Relaxed structures: R-3m CaCN2(11-20) on Fd-3m Ge(110)

3 cells of CaCN2(11-20) on 4 of Ge(110), with [1-102] along [1-1-1]; the film is strained by +0.0% and −3.9% in the plane and +1.8% along its normal. The learned potential PET-MAD placed the film on the substrate, for up to three pairs of terminations. DFT then relaxed up to 6 Å on each side of the interface, with the rest of the substrate held and the rest of the film rigid, and the same atoms of each slab alone.

The interface (30 C, 30 Ca, 88 Ge, 8 H and 60 N atoms), relaxed in r2SCAN+rVV10:
216
Lattice="8.0016 5.658 0 -8.0016 5.658 0 0 0 53.76" pbc="T T F"
H 0.011 1.942 6.616
H -6 5.136 6.613
H -1.999 5.136 6.613
H 2.001 5.136 6.613
H 6.002 5.136 6.613
H -3.99 7.6 6.616
H 0.011 7.6 6.616
H 4.012 7.6 6.616
Ge -3.997 2.852 7.858
Ge 0.004 2.852 7.858
Ge 4.005 2.852 7.858
Ge -1.997 4.229 7.858
Ge 2.004 4.229 7.858
Ge 0.004 8.509 7.858
Ge -1.997 9.887 7.858
Ge 2.004 9.887 7.858
Ge 0.004 1.418 9.829
Ge -5.998 5.659 9.83
Ge -1.997 5.659 9.83
Ge 2.004 5.659 9.83
Ge 6.005 5.659 9.83
Ge -3.997 7.076 9.829
Ge 0.004 7.076 9.829
Ge 4.005 7.076 9.829
Ge -3.999 2.829 11.832
Ge 0.002 2.829 11.832
Ge -5.999 4.246 11.832
Ge -1.998 4.246 11.832
Ge 2.003 4.246 11.832
Ge 6.004 4.246 11.832
Ge -3.999 8.487 11.832
Ge 0.002 8.487 11.832
Ge 0 1.414 13.833
Ge -6.001 5.658 13.833
Ge -2 5.658 13.833
Ge 2 5.658 13.833
Ge 6.001 5.658 13.833
Ge -4.001 7.072 13.833
Ge 0 7.073 13.833
Ge 4.001 7.072 13.833
Ge -4.001 2.829 15.833
Ge 0 2.829 15.833
Ge 4.001 2.829 15.833
Ge -6.001 4.244 15.833
Ge -2 4.244 15.833
Ge 2 4.244 15.833
Ge 6.001 4.244 15.833
Ge 0 8.487 15.833
Ge 0 1.414 17.833
Ge -6.001 5.658 17.833
Ge -2 5.658 17.833
Ge 2 5.658 17.833
Ge 6.001 5.658 17.833
Ge -4.001 7.072 17.833
Ge 0 7.073 17.833
Ge 4.001 7.072 17.833
Ge -4.001 2.829 19.834
Ge 0 2.829 19.834
Ge 4.001 2.829 19.834
Ge -6.001 4.244 19.834
Ge -2 4.244 19.834
Ge 2 4.244 19.834
Ge 6.001 4.244 19.834
Ge 0 8.487 19.834
Ge 0 1.414 21.834
Ge -6.001 5.658 21.834
Ge -2 5.658 21.834
Ge 2 5.658 21.834
Ge 6.001 5.658 21.834
Ge -4.001 7.072 21.834
Ge 0 7.073 21.834
Ge 4.001 7.072 21.834
Ge -0.017 2.818 23.835
Ge -3.97 2.858 23.795
Ge 1.995 4.22 23.814
Ge -3.991 8.492 23.828
Ge -0.002 8.48 23.837
Ge 1.994 9.885 23.829
Ge -1.98 4.275 23.864
Ge -1.986 9.91 23.877
Ge 4.047 7.045 25.717
Ge -6.035 5.73 25.808
Ge 2.034 5.695 25.759
Ge -4.015 7.099 25.827
Ge 0.036 7.092 25.845
Ge -0.031 1.489 25.889
Ge 6.03 5.628 25.95
Ge -2.004 5.724 25.876
Ge 2.017 9.544 27.37
Ge 2.078 4.177 27.646
Ge -2.006 4.157 27.768
Ge 4.078 8.316 27.771
Ge -2.056 9.558 27.809
Ge 0.025 2.806 27.956
Ge -4.14 8.194 27.994
Ge 0.083 8.231 28.057
N 2.315 5.252 29.35
N -2.271 4.929 29.687
N 5.878 4.272 29.9
Ca -2.138 7.332 30.084
C -3.343 4.514 30.212
C 1.739 4.593 30.239
Ca 2.956 7.412 30.219
C -0.997 10.316 30.293
Ca 0.642 1.636 30.513
N -4.34 4.106 30.745
N 0.093 10.666 30.662
N 1.216 3.928 31.102
Ca 4.284 4.391 31.931
N -3.679 7.654 31.93
Ca -0.936 4.434 32.044
N -0.773 6.849 32.027
N 4.542 6.771 31.97
C 5.681 7.229 32.008
N -1.186 2.037 32.062
C -4.803 7.212 32.146
C 0.38 7.261 32.072
N 1.532 7.672 32.118
Ca -6.216 4.415 32.211
N -5.925 6.777 32.359
N -2.173 9.705 33.812
N 2.857 4.784 33.89
N -2.462 4.854 33.885
Ca 3.057 7.202 33.943
Ca -2.285 7.268 33.916
C -1.009 10.09 33.902
Ca 0.348 1.595 33.983
N 0.531 4.023 34.02
C -3.597 4.399 33.975
C 1.692 4.403 33.958
N 0.15 10.475 33.998
N -4.729 3.944 34.067
N -1.165 1.983 35.803
Ca -0.98 4.406 35.802
Ca 4.354 4.406 35.802
N -6.131 6.828 35.8
N -0.797 6.828 35.8
N 4.538 6.828 35.8
C -4.981 7.235 35.803
C 0.353 7.235 35.803
C 5.688 7.235 35.803
N -3.832 7.641 35.803
N 1.503 7.641 35.803
Ca 1.687 10.064 35.802
Ca 0.353 1.577 37.667
N -4.797 3.999 37.666
N 0.537 3.999 37.666
C -3.648 4.406 37.669
C 1.687 4.406 37.669
N -2.498 4.812 37.669
N 2.836 4.812 37.669
Ca -2.314 7.235 37.667
Ca 3.02 7.235 37.667
N -2.13 9.657 37.666
C -0.98 10.064 37.669
N 0.169 10.47 37.669
N -1.165 1.983 39.534
Ca -0.98 4.406 39.533
Ca 4.354 4.406 39.533
N -6.131 6.828 39.531
N -0.797 6.828 39.531
N 4.538 6.828 39.531
C -4.981 7.235 39.534
C 0.353 7.235 39.534
C 5.688 7.235 39.534
N -3.832 7.641 39.534
N 1.503 7.641 39.534
Ca 1.687 10.064 39.533
Ca 0.353 1.577 41.398
N -4.797 3.999 41.397
N 0.537 3.999 41.397
C -3.648 4.406 41.4
C 1.687 4.406 41.4
N -2.498 4.812 41.4
N 2.836 4.812 41.4
Ca -2.314 7.235 41.398
Ca 3.02 7.235 41.398
N -2.13 9.657 41.397
C -0.98 10.064 41.4
N 0.169 10.47 41.4
Ca -0.974 4.407 43.235
Ca 4.36 4.407 43.235
Ca 1.693 10.065 43.235
N -1.155 1.978 43.299
N -6.138 6.837 43.29
N -0.804 6.837 43.29
N 4.531 6.837 43.29
C -4.98 7.237 43.297
C 0.354 7.237 43.297
C 5.688 7.237 43.297
N -3.822 7.636 43.299
N 1.512 7.636 43.299
N -4.784 3.991 45.096
N 0.551 3.991 45.096
C -3.636 4.407 45.095
C 1.698 4.407 45.095
N -2.49 4.824 45.11
N 2.845 4.824 45.11
N -2.117 9.649 45.096
C -0.969 10.065 45.095
N 0.177 10.482 45.11
Ca 0.361 1.579 45.232
Ca -2.306 7.237 45.232
Ca 3.028 7.237 45.232
Ca -0.959 4.412 46.839
Ca 4.375 4.412 46.839
Ca 1.708 10.071 46.839
N -1.21 2.142 47.011
N -6.061 6.685 46.995
N -0.726 6.684 46.995
N 4.608 6.684 46.995
C -4.971 7.244 47.017
C 0.364 7.244 47.017
C 5.698 7.244 47.017
N -3.878 7.8 47.011
N 1.457 7.8 47.011

The strained slab of R-3m CaCN2(11-20) alone (30 C, 30 Ca and 60 N atoms), relaxed in r2SCAN+rVV10:
120
Lattice="8.0016 5.658 0 -8.0016 5.658 0 0 0 30.24" pbc="T T F"
N -4.676 3.884 6.781
N 0.662 3.882 6.783
C -3.584 4.444 6.769
C 1.752 4.445 6.769
N -2.494 5.005 6.762
N 2.841 5.008 6.76
N -2.008 9.538 6.78
C -0.918 10.101 6.769
N 0.171 10.666 6.763
Ca 0.41 1.616 6.884
Ca -2.258 7.272 6.883
Ca 3.078 7.275 6.883
Ca -6.263 4.441 8.515
Ca -0.927 4.441 8.516
Ca 4.407 4.441 8.514
C -2.264 1.612 8.622
N -1.111 2.021 8.614
N -6.084 6.86 8.627
N -0.749 6.86 8.626
N 4.586 6.86 8.626
C -4.931 7.27 8.622
C 0.403 7.27 8.622
N -3.779 7.679 8.613
N 1.556 7.679 8.612
C -3.603 4.436 10.449
C 1.732 4.436 10.449
N -2.444 4.84 10.445
N 2.891 4.84 10.444
C -0.936 10.094 10.449
N 0.223 10.498 10.445
Ca 0.396 1.607 10.489
N -4.761 4.032 10.453
N 0.574 4.032 10.454
Ca -2.271 7.266 10.488
Ca 3.063 7.265 10.488
N -2.094 9.69 10.453
C -2.272 1.606 12.324
N -1.122 2.012 12.324
Ca -6.273 4.435 12.323
Ca -0.938 4.435 12.323
Ca 4.396 4.435 12.323
N -6.089 6.858 12.321
N -0.754 6.858 12.321
N 4.58 6.858 12.321
C -4.939 7.264 12.324
C 0.395 7.264 12.324
N -3.79 7.67 12.324
N 1.545 7.67 12.324
Ca 0.395 1.606 14.188
N -4.755 4.029 14.187
N 0.579 4.029 14.187
C -3.606 4.435 14.19
C 1.729 4.435 14.19
N -2.456 4.841 14.19
N 2.878 4.841 14.19
Ca -2.272 7.264 14.188
Ca 3.062 7.264 14.188
N -2.088 9.687 14.187
C -0.938 10.093 14.19
N 0.211 10.499 14.19
C -2.272 1.606 16.055
N -1.122 2.012 16.055
Ca -6.273 4.435 16.054
Ca -0.938 4.435 16.054
Ca 4.396 4.435 16.054
N -6.089 6.858 16.052
N -0.754 6.858 16.052
N 4.58 6.858 16.052
C -4.939 7.264 16.055
C 0.395 7.264 16.055
N -3.79 7.67 16.055
N 1.545 7.67 16.055
Ca 0.395 1.606 17.919
N -4.755 4.029 17.918
N 0.579 4.029 17.918
C -3.606 4.435 17.921
C 1.729 4.435 17.921
N -2.456 4.841 17.921
N 2.878 4.841 17.921
Ca -2.272 7.264 17.919
Ca 3.062 7.264 17.919
N -2.088 9.687 17.918
C -0.938 10.093 17.921
N 0.211 10.499 17.921
C -2.271 1.608 19.818
N -1.113 2.008 19.82
Ca -6.267 4.437 19.756
Ca -0.932 4.437 19.756
Ca 4.402 4.437 19.756
N -6.096 6.866 19.811
N -0.762 6.866 19.811
N 4.573 6.866 19.811
C -4.938 7.266 19.818
C 0.396 7.266 19.818
N -3.78 7.666 19.82
N 1.554 7.666 19.82
N -4.742 4.021 21.617
N 0.593 4.021 21.617
C -3.594 4.436 21.616
C 1.74 4.436 21.616
N -2.448 4.853 21.631
N 2.887 4.853 21.631
N -2.074 9.679 21.617
C -0.927 10.094 21.616
N 0.22 10.511 21.631
Ca 0.403 1.608 21.753
Ca -2.264 7.266 21.753
Ca 3.07 7.266 21.753
Ca -6.251 4.442 23.36
Ca -0.917 4.442 23.36
Ca 4.418 4.442 23.36
C -2.261 1.616 23.538
N -1.168 2.172 23.532
N -6.019 6.714 23.516
N -0.684 6.714 23.516
N 4.65 6.714 23.516
C -4.928 7.274 23.538
C 0.406 7.274 23.538
N -3.835 7.83 23.532
N 1.499 7.83 23.532
